Relaxed structures from a DFT study of these cases:
- H2 adsorbed on a full inhibitor layer of iodoethane (bound by EtI + H* → C2H5* + HI; 4.5 per nm²) on amorphous Al2O3 with 7.2 OH per nm²
- the reaction C2H5O* + H2 → C2H6O + H* at a full inhibitor layer of iodoethane (bound by EtI + H* → C2H5* + HI; 4.5 per nm²) on amorphous Al2O3 with 7.2 OH per nm²
- the reaction C2H5* + H2 → C2H6 + H* at a full inhibitor layer of iodoethane (bound by EtI + H* → C2H5* + HI; 4.5 per nm²) on amorphous Al2O3 with 7.2 OH per nm²

They can include metastable forms and reference structures, such as a clean host or a free molecule. Learned potentials proposed many of the starting structures, and made any amorphous part.

A slab (Al36C10H34O61), relaxed in r2SCAN+rVV10 with the first 52 atoms held:
141
Lattice="10.3634 0 0 -0.0736 10.699 0 0 0 30" pbc="T T F"
H 0.559 4.656 6
H 9.607 0.713 6.199
H 5.632 10.403 6.731
O 0.467 5.129 6.829
O 9.748 10.666 6.761
H 9.216 6.821 7.071
O 5.081 10.394 7.52
H 5.85 3.325 7.611
H 1.074 0.032 7.696
O 8.667 6.339 7.703
O 9.895 2.857 7.856
O 7.309 9.059 7.923
O 7.394 1.112 8.008
O 5.21 2.731 8.013
O 2.407 3.369 8.13
Al 9.449 4.684 8.081
Al 1.776 5.05 8.104
O 2.843 6.349 8.106
Al 8.641 10.293 8.097
O 1.708 0.529 8.281
Al 1.059 2.227 8.485
Al 5.694 1.061 8.626
O 7.882 4.029 8.639
O 9.609 8.793 8.656
Al 8.473 2.212 8.85
Al 5.698 9.097 8.78
Al 8.071 7.672 8.858
O 3.776 9.044 9.201
Al 3.864 3.176 9.336
O 0.419 4.942 9.326
O 9.387 0.712 9.424
Al 3.141 7.388 9.432
O 4.031 1.361 9.509
O 6.329 7.542 9.528
Al 2.936 10.63 9.5
O 5.972 10.427 9.972
Al 6.879 4.149 10.114
O 0.801 2.328 10.245
O 5.134 4.168 10.174
Al 10.305 8.272 10.16
O 1.593 7.613 10.329
O 9.011 7.104 10.36
O 7.605 2.534 10.503
O 2.728 4.054 10.619
Al 0.226 0.58 10.739
O 4.096 6.629 10.674
Al 0.954 4.024 10.781
O 1.936 10.629 10.955
O 7.274 5.504 11.122
Al 5.875 6.843 11.183
O 9.971 9.604 11.252
Al 4.009 4.947 11.604
Al 5.886 10.113 11.644
Al 8.892 5.934 11.698
O 10.062 4.548 11.959
Al 8.005 1.812 12.089
Al 1.987 7.27 12.082
O 9.74 1.333 12.209
O 6.376 8.447 12.208
O 4.386 10.531 12.503
O 6.889 0.539 12.585
O 2.477 5.653 12.565
O 5.231 5.965 12.618
O 0.267 7.42 12.658
Al 2.549 10.396 12.689
O 4.504 3.56 12.755
Al 10.093 9.121 12.898
O 2.724 8.537 13.067
O 7.602 3.12 13.163
O 2.296 1.426 13.317
O 8.616 5.934 13.504
O 0.869 10.227 13.544
Al 0.384 1.209 13.711
Al 3.489 2.579 13.815
Al 5.994 3.324 13.772
Al 9.699 4.376 13.813
Al 7.074 8.511 13.901
Al 5.353 0.225 14.048
O 8.826 8.601 13.971
Al 2.276 5.361 14.306
Al 5.119 6.145 14.32
O 0.314 2.919 14.362
O 5.058 1.905 14.488
O 0.561 5.529 14.542
Al 9.948 7.051 14.46
H 1.274 3.255 14.651
O 2.628 3.741 14.777
O 6.488 7.131 14.793
O 6.63 9.995 14.817
O 9.379 0.936 14.917
O 6.02 4.704 14.909
O 3.485 6.579 14.876
Al 2.839 8.341 14.939
O 3.893 9.978 14.909
Al 7.617 5.604 15.052
O 0.966 8.053 15.195
O 8.643 4.125 15.305
Al 8.025 10.697 15.708
Al 9.15 2.518 15.85
O 8.842 6.685 15.906
H 3.909 10.037 15.883
H 0.729 8.575 15.972
H 1.972 1.521 16.414
O 7.592 1.627 16.381
O 3.035 8.621 16.689
O 8.523 9.618 16.944
H 4.998 0.977 16.992
H 1.236 3.879 16.976
H 9.964 5.562 17.23
C 9.263 6.403 17.241
O 10.029 2.571 17.325
C 2.002 1.926 17.431
H 6.407 2.936 17.422
C 6.835 1.938 17.561
H 3.007 2.321 17.6
C 0.963 3.022 17.61
H 1.919 7.127 17.593
H 9.772 7.287 17.63
H 7.553 5.176 17.716
H 3.666 6.933 17.692
C 2.863 7.685 17.719
C 5.739 0.922 17.792
H 0.041 9.392 17.771
H 6.071 10.608 17.844
H 9.815 0.318 17.896
C 9.468 9.955 17.94
H 1.826 1.098 18.121
C 8.049 6.084 18.084
H 7.344 6.917 18.06
H 7.528 1.974 18.407
H 0.991 3.377 18.649
H 5.226 1.13 18.733
H 8.333 5.886 19.119
C 2.865 8.38 19.068
H 2.056 9.112 19.122
H 3.809 8.909 19.215
C 8.94 9.624 19.322
H 8.683 8.566 19.399
H 8.039 10.206 19.531
H 2.738 7.661 19.88
H 9.685 9.859 20.086

A slab (Al36C10H36O61), relaxed in r2SCAN+rVV10 with the first 52 atoms held:
143
Lattice="10.3634 0 0 -0.0736 10.699 0 0 0 30" pbc="T T F"
H 0.559 4.656 6
H 9.607 0.713 6.199
H 5.632 10.403 6.731
O 0.467 5.129 6.829
O 9.748 10.666 6.761
H 9.216 6.821 7.071
O 5.081 10.394 7.52
H 5.85 3.325 7.611
H 1.074 0.032 7.696
O 8.667 6.339 7.703
O 9.895 2.857 7.856
O 7.309 9.059 7.923
O 7.394 1.112 8.008
O 5.21 2.731 8.013
O 2.407 3.369 8.13
Al 9.449 4.684 8.081
Al 1.776 5.05 8.104
O 2.843 6.349 8.106
Al 8.641 10.293 8.097
O 1.708 0.529 8.281
Al 1.059 2.227 8.485
Al 5.694 1.061 8.626
O 7.882 4.029 8.639
O 9.609 8.793 8.656
Al 8.473 2.212 8.85
Al 5.698 9.097 8.78
Al 8.071 7.672 8.858
O 3.776 9.044 9.201
Al 3.864 3.176 9.336
O 0.419 4.942 9.326
O 9.387 0.712 9.424
Al 3.141 7.388 9.432
O 4.031 1.361 9.509
O 6.329 7.542 9.528
Al 2.936 10.63 9.5
O 5.972 10.427 9.972
Al 6.879 4.149 10.114
O 0.801 2.328 10.245
O 5.134 4.168 10.174
Al 10.305 8.272 10.16
O 1.593 7.613 10.329
O 9.011 7.104 10.36
O 7.605 2.534 10.503
O 2.728 4.054 10.619
Al 0.226 0.58 10.739
O 4.096 6.629 10.674
Al 0.954 4.024 10.781
O 1.936 10.629 10.955
O 7.274 5.504 11.122
Al 5.875 6.843 11.183
O 9.971 9.604 11.252
Al 4.009 4.947 11.604
Al 5.887 10.112 11.643
Al 8.892 5.935 11.697
O 10.06 4.547 11.956
Al 8.004 1.812 12.088
Al 1.986 7.269 12.08
O 9.738 1.331 12.21
O 6.377 8.448 12.212
O 4.385 10.536 12.491
O 6.887 0.54 12.586
O 2.48 5.654 12.567
O 5.231 5.968 12.621
O 0.268 7.418 12.658
Al 2.55 10.398 12.692
O 4.502 3.561 12.754
Al 10.091 9.118 12.899
O 2.724 8.536 13.061
O 7.601 3.123 13.157
O 2.29 1.43 13.316
O 8.615 5.933 13.502
O 0.869 10.223 13.546
Al 0.379 1.202 13.713
Al 3.485 2.582 13.814
Al 5.994 3.328 13.769
Al 9.694 4.373 13.807
Al 7.074 8.516 13.907
Al 5.345 0.234 14.037
O 8.826 8.59 13.973
Al 2.277 5.365 14.308
Al 5.121 6.151 14.323
O 0.308 2.913 14.364
O 5.056 1.91 14.489
O 0.561 5.519 14.536
Al 9.948 7.043 14.46
H 1.261 3.251 14.655
O 2.633 3.745 14.783
O 6.496 7.131 14.8
O 6.612 10 14.817
O 9.369 0.926 14.918
O 6.022 4.707 14.907
O 3.486 6.588 14.881
Al 2.833 8.35 14.93
O 3.864 10.005 14.881
Al 7.62 5.605 15.052
O 0.97 8.038 15.194
O 8.639 4.121 15.296
Al 8.064 0.026 15.715
Al 9.151 2.516 15.837
O 8.864 6.656 15.925
H 3.845 10.078 15.856
H 0.764 8.518 16.007
H 1.918 1.422 16.341
O 7.565 1.669 16.341
O 3.004 8.682 16.676
H 1.291 3.798 17.001
O 8.472 9.648 16.952
H 5.102 0.732 17.101
H 6.166 2.961 17.1
H 3.899 4.344 17.059
H 9.73 5.233 17.156
C 9.36 6.26 17.213
H 0.036 10.37 17.231
O 10.034 2.541 17.31
C 1.983 1.799 17.369
C 6.738 2.092 17.437
H 2.53 6.817 17.445
H 3.005 2.148 17.529
H 10.203 6.905 17.469
H 5.017 7.129 17.505
C 0.988 2.926 17.6
H 4.121 4.668 17.692
C 2.976 7.779 17.748
C 9.624 9.789 17.752
C 5.817 0.983 17.887
H 10.041 8.79 17.944
H 1.791 0.959 18.04
H 7.429 5.7 17.988
H 6.385 0.088 18.151
C 8.25 6.387 18.229
H 7.856 7.405 18.235
H 7.399 2.404 18.252
C 4.375 7.541 18.287
H 2.339 8.185 18.548
H 4.816 8.486 18.614
H 1.04 3.236 18.653
H 5.246 1.301 18.762
H 9.065 0.779 18.927
H 4.367 6.849 19.133
C 9.319 10.449 19.083
H 8.607 6.124 19.227
H 8.54 9.893 19.61
H 10.212 10.473 19.713

A slab (Al36C10H36O61), relaxed in r2SCAN+rVV10 with the first 52 atoms held:
143
Lattice="10.3634 0 0 -0.0736 10.699 0 0 0 30" pbc="T T F"
H 0.559 4.656 6
H 9.607 0.713 6.199
H 5.632 10.403 6.731
O 0.467 5.129 6.829
O 9.748 10.666 6.761
H 9.216 6.821 7.071
O 5.081 10.394 7.52
H 5.85 3.325 7.611
H 1.074 0.032 7.696
O 8.667 6.339 7.703
O 9.895 2.857 7.856
O 7.309 9.059 7.923
O 7.394 1.112 8.008
O 5.21 2.731 8.013
O 2.407 3.369 8.13
Al 9.449 4.684 8.081
Al 1.776 5.05 8.104
O 2.843 6.349 8.106
Al 8.641 10.293 8.097
O 1.708 0.529 8.281
Al 1.059 2.227 8.485
Al 5.694 1.061 8.626
O 7.882 4.029 8.639
O 9.609 8.793 8.656
Al 8.473 2.212 8.85
Al 5.698 9.097 8.78
Al 8.071 7.672 8.858
O 3.776 9.044 9.201
Al 3.864 3.176 9.336
O 0.419 4.942 9.326
O 9.387 0.712 9.424
Al 3.141 7.388 9.432
O 4.031 1.361 9.509
O 6.329 7.542 9.528
Al 2.936 10.63 9.5
O 5.972 10.427 9.972
Al 6.879 4.149 10.114
O 0.801 2.328 10.245
O 5.134 4.168 10.174
Al 10.305 8.272 10.16
O 1.593 7.613 10.329
O 9.011 7.104 10.36
O 7.605 2.534 10.503
O 2.728 4.054 10.619
Al 0.226 0.58 10.739
O 4.096 6.629 10.674
Al 0.954 4.024 10.781
O 1.936 10.629 10.955
O 7.274 5.504 11.122
Al 5.875 6.843 11.183
O 9.971 9.604 11.252
Al 4.009 4.947 11.604
Al 5.888 10.114 11.645
Al 8.891 5.934 11.696
O 10.058 4.549 11.953
Al 8.009 1.812 12.087
Al 1.989 7.269 12.082
O 9.74 1.325 12.217
O 6.379 8.45 12.212
O 4.389 10.528 12.509
O 6.89 0.542 12.584
O 2.478 5.651 12.564
O 5.233 5.965 12.617
O 0.27 7.421 12.657
Al 2.551 10.393 12.686
O 4.506 3.559 12.756
Al 10.093 9.121 12.897
O 2.73 8.535 13.068
O 7.613 3.123 13.161
O 2.304 1.419 13.327
O 8.615 5.935 13.501
O 0.875 10.222 13.538
Al 0.394 1.203 13.718
Al 3.493 2.578 13.82
Al 6.001 3.327 13.767
Al 9.69 4.374 13.807
Al 7.078 8.516 13.906
O 8.829 8.602 13.974
Al 5.356 0.225 14.05
O 0.31 2.92 14.34
Al 2.276 5.356 14.306
Al 5.124 6.146 14.319
O 5.066 1.905 14.489
O 0.56 5.523 14.533
Al 9.952 7.047 14.454
H 1.264 3.257 14.645
O 2.625 3.735 14.781
O 6.493 7.133 14.796
O 6.64 10.006 14.821
O 6.026 4.706 14.904
O 3.489 6.574 14.871
Al 2.844 8.335 14.939
O 3.908 9.964 14.926
O 9.426 0.925 14.965
Al 7.622 5.61 15.057
O 0.972 8.048 15.187
O 8.64 4.128 15.309
Al 8.1 0.017 15.72
Al 9.185 2.534 15.853
O 8.856 6.686 15.908
H 3.931 10.022 15.899
H 0.755 8.52 16.001
O 7.598 1.657 16.348
H 1.622 1.915 16.653
O 3.014 8.585 16.7
H 6.182 3.019 16.942
O 8.483 9.657 16.993
H 5.755 1.33 17.201
H 10 5.49 17.154
C 9.331 6.355 17.217
C 6.573 2.053 17.275
O 10.151 2.679 17.265
H 1.932 4.305 17.295
H 2.054 6.882 17.392
C 1.114 2.327 17.544
H 9.89 7.214 17.598
H 5.363 8.901 17.633
H 7.599 5.181 17.737
H 3.779 6.973 17.732
C 2.862 7.58 17.67
H 6.1 9.012 17.685
H 0.072 9.743 17.682
C 9.418 10.055 17.977
H 9.532 0.45 18.068
C 1.899 3.521 18.053
C 8.147 6.057 18.107
H 7.47 6.914 18.141
H 1.134 1.529 18.301
H 2.928 3.238 18.292
C 7.101 2.13 18.69
H 7.966 2.793 18.746
H 7.407 1.144 19.043
H 1.429 3.924 18.953
C 2.562 8.184 19.028
H 1.626 8.744 19.003
H 8.471 5.817 19.122
H 9.115 8.369 19.305
H 3.359 8.871 19.319
C 9.079 9.459 19.328
H 6.321 2.506 19.354
H 8.071 9.751 19.63
H 2.479 7.405 19.789
H 9.781 9.81 20.088

A slab (Al36C10H34O61), relaxed in r2SCAN+rVV10 with the first 52 atoms held:
141
Lattice="10.3634 0 0 -0.0736 10.699 0 0 0 30" pbc="T T F"
H 0.559 4.656 6
H 9.607 0.713 6.199
H 5.632 10.403 6.731
O 0.467 5.129 6.829
O 9.748 10.666 6.761
H 9.216 6.821 7.071
O 5.081 10.394 7.52
H 5.85 3.325 7.611
H 1.074 0.032 7.696
O 8.667 6.339 7.703
O 9.895 2.857 7.856
O 7.309 9.059 7.923
O 7.394 1.112 8.008
O 5.21 2.731 8.013
O 2.407 3.369 8.13
Al 9.449 4.684 8.081
Al 1.776 5.05 8.104
O 2.843 6.349 8.106
Al 8.641 10.293 8.097
O 1.708 0.529 8.281
Al 1.059 2.227 8.485
Al 5.694 1.061 8.626
O 7.882 4.029 8.639
O 9.609 8.793 8.656
Al 8.473 2.212 8.85
Al 5.698 9.097 8.78
Al 8.071 7.672 8.858
O 3.776 9.044 9.201
Al 3.864 3.176 9.336
O 0.419 4.942 9.326
O 9.387 0.712 9.424
Al 3.141 7.388 9.432
O 4.031 1.361 9.509
O 6.329 7.542 9.528
Al 2.936 10.63 9.5
O 5.972 10.427 9.972
Al 6.879 4.149 10.114
O 0.801 2.328 10.245
O 5.134 4.168 10.174
Al 10.305 8.272 10.16
O 1.593 7.613 10.329
O 9.011 7.104 10.36
O 7.605 2.534 10.503
O 2.728 4.054 10.619
Al 0.226 0.58 10.739
O 4.096 6.629 10.674
Al 0.954 4.024 10.781
O 1.936 10.629 10.955
O 7.274 5.504 11.122
Al 5.875 6.843 11.183
O 9.971 9.604 11.252
Al 4.009 4.947 11.604
Al 5.885 10.113 11.644
Al 8.892 5.934 11.698
O 10.062 4.548 11.959
Al 8.005 1.812 12.089
Al 1.987 7.27 12.081
O 9.739 1.332 12.209
O 6.376 8.448 12.208
O 4.386 10.531 12.504
O 6.888 0.539 12.585
O 2.477 5.653 12.564
O 5.232 5.965 12.618
O 0.267 7.42 12.657
Al 2.549 10.396 12.689
O 4.505 3.559 12.754
Al 10.093 9.121 12.898
O 2.723 8.537 13.067
O 7.603 3.12 13.162
O 2.296 1.426 13.318
O 8.616 5.934 13.503
O 0.869 10.228 13.544
Al 0.384 1.209 13.712
Al 3.489 2.579 13.815
Al 5.994 3.325 13.772
Al 9.698 4.375 13.813
Al 7.074 8.512 13.902
Al 5.353 0.226 14.048
O 8.826 8.6 13.971
Al 2.276 5.361 14.305
Al 5.119 6.145 14.32
O 0.315 2.919 14.361
O 5.059 1.905 14.489
O 0.561 5.528 14.541
Al 9.948 7.05 14.459
H 1.275 3.256 14.65
O 2.629 3.742 14.776
O 6.489 7.131 14.793
O 6.631 9.997 14.819
O 9.38 0.936 14.921
O 6.021 4.704 14.909
O 3.485 6.579 14.874
Al 2.839 8.341 14.937
O 3.893 9.976 14.91
Al 7.617 5.604 15.052
O 0.966 8.052 15.193
O 8.643 4.124 15.305
Al 8.099 0 15.711
Al 9.154 2.52 15.853
O 8.843 6.684 15.907
H 3.909 10.035 15.884
H 0.731 8.569 15.974
H 1.96 1.509 16.388
O 7.595 1.628 16.386
O 3.031 8.615 16.69
O 8.524 9.618 16.945
H 5.01 0.947 16.997
H 1.254 3.871 16.97
H 9.97 5.549 17.218
C 9.272 6.393 17.239
O 10.037 2.577 17.326
C 2.004 1.908 17.408
H 6.386 2.935 17.402
C 6.829 1.946 17.558
H 3.014 2.29 17.57
C 0.978 3.013 17.601
H 1.905 7.115 17.57
H 9.787 7.273 17.629
H 7.564 5.167 17.722
H 3.652 6.911 17.67
C 2.852 7.667 17.707
H 0.053 9.385 17.747
C 5.748 0.917 17.8
H 9.832 0.312 17.886
C 9.483 9.949 17.929
H 6.095 10.61 17.87
H 1.826 1.077 18.094
C 8.064 6.072 18.089
H 7.36 6.907 18.075
H 7.518 2.005 18.406
H 1.021 3.364 18.642
H 5.227 1.132 18.735
H 8.355 5.87 19.121
C 2.854 8.34 19.066
H 2.047 9.074 19.132
H 3.8 8.863 19.224
C 8.973 9.616 19.317
H 8.715 8.558 19.396
H 8.077 10.199 19.54
H 2.725 7.606 19.865
H 9.729 9.847 20.071

A slab (Al36C8H30O60), relaxed in r2SCAN+rVV10 with the first 52 atoms held:
134
Lattice="10.3634 0 0 -0.0736 10.699 0 0 0 30" pbc="T T F"
H 0.559 4.656 6
H 9.607 0.713 6.199
H 5.632 10.403 6.731
O 0.467 5.129 6.829
O 9.748 10.666 6.761
H 9.216 6.821 7.071
O 5.081 10.394 7.52
H 5.85 3.325 7.611
H 1.074 0.032 7.696
O 8.667 6.339 7.703
O 9.895 2.857 7.856
O 7.309 9.059 7.923
O 7.394 1.112 8.008
O 5.21 2.731 8.013
O 2.407 3.369 8.13
Al 9.449 4.684 8.081
Al 1.776 5.05 8.104
O 2.843 6.349 8.106
Al 8.641 10.293 8.097
O 1.708 0.529 8.281
Al 1.059 2.227 8.485
Al 5.694 1.061 8.626
O 7.882 4.029 8.639
O 9.609 8.793 8.656
Al 8.473 2.212 8.85
Al 5.698 9.097 8.78
Al 8.071 7.672 8.858
O 3.776 9.044 9.201
Al 3.864 3.176 9.336
O 0.419 4.942 9.326
O 9.387 0.712 9.424
Al 3.141 7.388 9.432
O 4.031 1.361 9.509
O 6.329 7.542 9.528
Al 2.936 10.63 9.5
O 5.972 10.427 9.972
Al 6.879 4.149 10.114
O 0.801 2.328 10.245
O 5.134 4.168 10.174
Al 10.305 8.272 10.16
O 1.593 7.613 10.329
O 9.011 7.104 10.36
O 7.605 2.534 10.503
O 2.728 4.054 10.619
Al 0.226 0.58 10.739
O 4.096 6.629 10.674
Al 0.954 4.024 10.781
O 1.936 10.629 10.955
O 7.274 5.504 11.122
Al 5.875 6.843 11.183
O 9.971 9.604 11.252
Al 4.009 4.947 11.604
Al 5.886 10.119 11.646
Al 8.897 5.925 11.683
O 10.058 4.536 11.951
Al 8.012 1.816 12.09
Al 1.983 7.265 12.078
O 9.743 1.333 12.207
O 6.373 8.45 12.212
O 4.381 10.528 12.499
O 6.886 0.554 12.576
O 2.473 5.651 12.566
O 5.231 5.977 12.626
O 0.257 7.411 12.643
Al 2.543 10.398 12.694
O 4.514 3.563 12.757
Al 10.089 9.117 12.899
O 2.707 8.535 13.066
O 7.633 3.125 13.183
O 2.291 1.428 13.318
O 8.603 5.908 13.48
O 0.86 10.225 13.551
Al 0.372 1.205 13.719
Al 3.485 2.586 13.813
Al 6.005 3.321 13.777
Al 9.673 4.348 13.804
Al 7.065 8.513 13.904
O 8.817 8.572 13.962
Al 5.324 0.225 14.051
Al 2.261 5.364 14.309
Al 5.123 6.146 14.331
O 0.301 2.911 14.371
Al 9.922 7.024 14.42
O 5.054 1.908 14.488
O 0.536 5.515 14.527
H 1.258 3.255 14.657
O 2.618 3.745 14.773
O 6.51 7.127 14.82
O 6.606 9.999 14.8
O 9.346 0.939 14.902
O 6.036 4.707 14.905
O 3.481 6.581 14.877
Al 2.809 8.338 14.934
O 3.855 9.989 14.897
Al 7.636 5.614 15.043
O 0.932 8.018 15.184
O 8.656 4.154 15.345
Al 8.063 0.018 15.701
H 8.835 6.657 15.776
Al 9.135 2.516 15.864
H 3.838 10.063 15.872
H 0.709 8.483 16.002
H 1.983 1.524 16.374
O 7.557 1.642 16.365
O 2.985 8.646 16.675
O 8.452 9.56 16.865
H 5.014 0.869 17.045
H 1.182 3.838 17.037
O 10.018 2.466 17.33
H 6.308 2.939 17.348
C 2.001 1.882 17.41
H 0.097 9.763 17.355
C 6.792 1.976 17.538
H 2.998 2.284 17.605
C 0.937 2.946 17.633
H 3.505 6.925 17.687
H 1.784 7.307 17.707
C 2.789 7.759 17.746
C 5.763 0.911 17.837
C 9.473 9.613 17.832
H 6.158 10.628 17.945
H 9.624 7.467 18.005
H 1.831 1.02 18.059
H 7.492 2.095 18.37
H 9.344 10.484 18.49
C 9.475 8.337 18.65
H 0.958 3.258 18.686
H 5.243 1.142 18.768
C 2.964 8.489 19.063
H 3.972 8.903 19.13
H 2.253 9.315 19.136
H 8.515 8.216 19.155
H 10.267 8.353 19.402
H 2.806 7.818 19.909

A slab (Al36C8H30O60), relaxed in r2SCAN+rVV10 with the first 52 atoms held:
134
Lattice="10.3634 0 0 -0.0736 10.699 0 0 0 30" pbc="T T F"
H 0.559 4.656 6
H 9.607 0.713 6.198
H 5.632 10.403 6.731
O 0.467 5.129 6.828
O 9.748 10.666 6.761
H 9.216 6.821 7.071
O 5.081 10.394 7.52
H 5.85 3.325 7.611
H 1.074 0.032 7.696
O 8.667 6.339 7.703
O 9.895 2.857 7.856
O 7.309 9.059 7.923
O 7.394 1.112 8.008
O 5.21 2.731 8.013
O 2.407 3.369 8.13
Al 9.449 4.684 8.081
Al 1.776 5.05 8.104
O 2.843 6.349 8.106
Al 8.641 10.293 8.097
O 1.708 0.529 8.281
Al 1.059 2.227 8.485
Al 5.694 1.061 8.626
O 7.882 4.029 8.639
O 9.609 8.793 8.656
Al 8.473 2.212 8.85
Al 5.698 9.097 8.78
Al 8.071 7.672 8.858
O 3.776 9.044 9.201
Al 3.864 3.176 9.336
O 0.419 4.942 9.326
O 9.387 0.712 9.424
Al 3.141 7.388 9.432
O 4.031 1.361 9.509
O 6.329 7.542 9.528
Al 2.936 10.63 9.5
O 5.972 10.427 9.972
Al 6.879 4.149 10.114
O 0.801 2.328 10.245
O 5.134 4.168 10.174
Al 10.305 8.272 10.16
O 1.593 7.613 10.329
O 9.011 7.104 10.36
O 7.605 2.534 10.503
O 2.728 4.054 10.619
Al 0.226 0.58 10.739
O 4.096 6.629 10.674
Al 0.954 4.024 10.781
O 1.936 10.629 10.955
O 7.274 5.504 11.122
Al 5.875 6.843 11.183
O 9.971 9.604 11.252
Al 4.009 4.947 11.604
Al 5.886 10.12 11.646
Al 8.898 5.925 11.683
O 10.057 4.536 11.951
Al 8.012 1.816 12.09
Al 1.982 7.265 12.078
O 9.743 1.334 12.206
O 6.372 8.45 12.211
O 4.381 10.528 12.501
O 6.886 0.554 12.575
O 2.473 5.651 12.566
O 5.23 5.977 12.626
O 0.256 7.41 12.642
Al 2.543 10.398 12.694
O 4.514 3.563 12.756
Al 10.089 9.116 12.899
O 2.705 8.535 13.067
O 7.633 3.125 13.183
O 2.292 1.427 13.319
O 8.603 5.908 13.48
O 0.86 10.225 13.551
Al 0.372 1.206 13.718
Al 3.485 2.586 13.814
Al 6.005 3.321 13.777
Al 9.673 4.348 13.804
Al 7.065 8.512 13.903
O 8.817 8.571 13.961
Al 5.324 0.224 14.053
Al 2.26 5.365 14.309
Al 5.122 6.146 14.332
O 0.302 2.912 14.369
Al 9.92 7.023 14.42
O 5.055 1.908 14.488
O 0.536 5.515 14.527
H 1.258 3.256 14.656
O 2.62 3.746 14.773
O 6.51 7.127 14.82
O 6.607 9.998 14.8
O 9.345 0.942 14.901
O 6.036 4.708 14.905
O 3.48 6.582 14.878
Al 2.807 8.338 14.936
O 3.858 9.986 14.9
Al 7.636 5.614 15.044
O 0.928 8.02 15.181
O 8.655 4.153 15.344
Al 8.066 0.017 15.699
H 8.834 6.657 15.777
Al 9.135 2.517 15.865
H 3.84 10.06 15.874
H 0.7 8.493 15.992
H 1.992 1.537 16.382
O 7.56 1.639 16.37
O 2.978 8.647 16.677
O 8.462 9.556 16.858
H 5.011 0.876 17.044
H 1.179 3.846 17.04
O 10.019 2.468 17.33
C 2.003 1.894 17.418
H 6.318 2.934 17.362
H 0.101 9.754 17.38
C 6.797 1.967 17.545
H 2.999 2.297 17.62
C 0.936 2.954 17.637
H 3.46 6.917 17.693
H 1.746 7.328 17.697
C 2.758 7.764 17.746
C 5.762 0.906 17.836
C 9.466 9.635 17.843
H 6.152 10.619 17.933
H 1.831 1.031 18.065
H 9.59 7.497 18.102
H 7.497 2.077 18.378
H 9.337 10.534 18.463
H 0.951 3.268 18.689
C 9.437 8.392 18.709
H 5.245 1.131 18.77
C 2.932 8.49 19.064
H 3.946 8.888 19.143
H 2.234 9.327 19.131
H 8.466 8.301 19.199
H 10.214 8.431 19.476
H 2.754 7.821 19.909

A slab (Al36C10H36O61), relaxed in r2SCAN+rVV10 with the first 52 atoms held:
143
Lattice="10.3634 0 0 -0.0736 10.699 0 0 0 30" pbc="T T F"
H 0.559 4.656 6
H 9.607 0.713 6.199
H 5.632 10.403 6.731
O 0.467 5.129 6.829
O 9.748 10.666 6.761
H 9.216 6.821 7.071
O 5.081 10.394 7.52
H 5.85 3.325 7.611
H 1.074 0.032 7.696
O 8.667 6.339 7.703
O 9.895 2.857 7.856
O 7.309 9.059 7.923
O 7.394 1.112 8.008
O 5.21 2.731 8.013
O 2.407 3.369 8.13
Al 9.449 4.684 8.081
Al 1.776 5.05 8.104
O 2.843 6.349 8.106
Al 8.641 10.293 8.097
O 1.708 0.529 8.281
Al 1.059 2.227 8.485
Al 5.694 1.061 8.626
O 7.882 4.029 8.639
O 9.609 8.793 8.656
Al 8.473 2.212 8.85
Al 5.698 9.097 8.78
Al 8.071 7.672 8.858
O 3.776 9.044 9.201
Al 3.864 3.176 9.336
O 0.419 4.942 9.326
O 9.387 0.712 9.424
Al 3.141 7.388 9.432
O 4.031 1.361 9.509
O 6.329 7.542 9.528
Al 2.936 10.63 9.5
O 5.972 10.427 9.972
Al 6.879 4.149 10.114
O 0.801 2.328 10.245
O 5.134 4.168 10.174
Al 10.305 8.272 10.16
O 1.593 7.613 10.329
O 9.011 7.104 10.36
O 7.605 2.534 10.503
O 2.728 4.054 10.619
Al 0.226 0.58 10.739
O 4.096 6.629 10.674
Al 0.954 4.024 10.781
O 1.936 10.629 10.955
O 7.274 5.504 11.122
Al 5.875 6.843 11.183
O 9.971 9.604 11.252
Al 4.009 4.947 11.604
Al 5.887 10.113 11.643
Al 8.892 5.934 11.698
O 10.06 4.547 11.958
Al 8.006 1.813 12.088
Al 1.987 7.269 12.081
O 9.74 1.332 12.209
O 6.377 8.447 12.208
O 4.387 10.533 12.497
O 6.887 0.542 12.584
O 2.479 5.653 12.567
O 5.231 5.967 12.62
O 0.267 7.419 12.658
Al 2.551 10.398 12.689
O 4.505 3.56 12.753
Al 10.092 9.121 12.899
O 2.724 8.537 13.065
O 7.605 3.123 13.161
O 2.295 1.429 13.315
O 8.615 5.933 13.504
O 0.871 10.226 13.544
Al 0.384 1.205 13.711
Al 3.489 2.581 13.814
Al 5.996 3.327 13.771
Al 9.693 4.371 13.811
Al 7.074 8.51 13.902
Al 5.353 0.229 14.042
O 8.826 8.599 13.973
Al 2.276 5.364 14.308
Al 5.119 6.147 14.323
O 0.313 2.915 14.363
O 5.059 1.907 14.487
O 0.559 5.521 14.538
Al 9.948 7.046 14.457
H 1.264 3.252 14.655
O 2.637 3.745 14.784
O 6.491 7.131 14.798
O 6.626 9.996 14.813
O 9.376 0.93 14.915
O 6.022 4.705 14.908
O 3.485 6.586 14.882
Al 2.835 8.349 14.935
O 3.884 9.989 14.895
Al 7.619 5.603 15.057
O 0.968 8.041 15.192
O 8.642 4.12 15.305
Al 8.019 10.696 15.709
Al 9.148 2.513 15.848
O 8.851 6.677 15.911
H 3.88 10.059 15.869
H 0.751 8.526 15.998
H 1.851 1.377 16.264
O 7.588 1.628 16.376
O 2.999 8.667 16.685
H 5.002 0.991 16.979
H 1.337 3.738 17.03
O 8.489 9.614 16.953
H 3.956 4.211 17.059
H 10.024 5.529 17.171
C 9.317 6.363 17.227
C 1.929 1.693 17.311
O 10.023 2.557 17.325
H 6.415 2.947 17.416
H 2.463 6.807 17.428
H 2.967 1.975 17.494
H 4.952 7.02 17.494
C 6.836 1.947 17.557
C 1 2.861 17.603
H 9.832 7.242 17.622
H 4.173 4.474 17.721
H 7.635 5.108 17.724
C 2.94 7.75 17.743
C 5.734 0.94 17.787
H 6.061 10.624 17.847
H 1.687 0.828 17.931
H -0.022 9.43 17.852
H 9.685 0.324 17.999
C 9.377 9.951 18
C 8.135 6.009 18.099
H 7.421 6.834 18.123
C 4.331 7.459 18.279
H 7.53 1.979 18.403
H 2.316 8.164 18.549
H 4.808 8.385 18.606
H 5.214 1.156 18.722
H 1.085 3.128 18.665
H 8.455 5.787 19.119
H 4.3 6.767 19.125
C 8.804 9.557 19.346
H 8.587 8.488 19.382
H 7.872 10.096 19.535
H 9.506 9.796 20.149
